Relaxed structures from a DFT study of the gas-phase protolysis NbBr5 + N2H4 → Nb(NH2NH)Br4 + HBr

They can include metastable forms and fragments. Learned potentials proposed many of the starting structures.

A free molecule (4 Br, 3 H, 2 N and 1 Nb atoms, singlet), relaxed in ωB97X-D3(BJ):
10
pbc="F F F"
Nb -0.642 -0.521 0.285
Br 0.34 -2.282 -1.109
Br -2.202 1.254 -0.367
Br -2.57 -2.011 0.781
Br -0.172 -0.696 2.703
N 0.93 0.577 0.439
H 1.69 1.019 0.936
N 0.752 0.734 -0.921
H 0.441 1.651 -1.23
H 1.432 0.274 -1.519

The reactants' complex (5 Br, 4 H, 2 N and 1 Nb atoms, singlet), relaxed in ωB97X-D3(BJ):
12
pbc="F F F"
Nb 0.815 0.851 0.618
Br 2.346 0.854 -1.323
Br 2.127 -1.023 1.555
Br -0.777 2.202 -0.707
Br 1.8 2.639 1.862
Br -1.001 0.297 2.203
N -0.179 -0.9 -0.6
H 0.247 -0.892 -1.524
H 0.138 -1.768 -0.174
N -1.6 -1.047 -0.81
H -2.011 -1.047 0.121
H -1.903 -0.167 -1.221

An intermediate (5 Br, 4 H, 2 N and 1 Nb atoms, singlet), relaxed in ωB97X-D3(BJ):
12
pbc="F F F"
Nb -0.798 -0.934 0.151
Br -0.938 -0.597 2.517
Br 0.842 -2.367 -1.124
Br 0.152 3.031 0.795
Br -2.64 0.32 -0.722
Br -2.086 -2.988 0.244
N 1.039 0.204 0.333
H 1.951 -0.224 0.217
H 1.006 1.097 0.916
N 0.403 0.552 -0.875
H 0.938 0.33 -1.708
H 0.13 1.575 -0.745
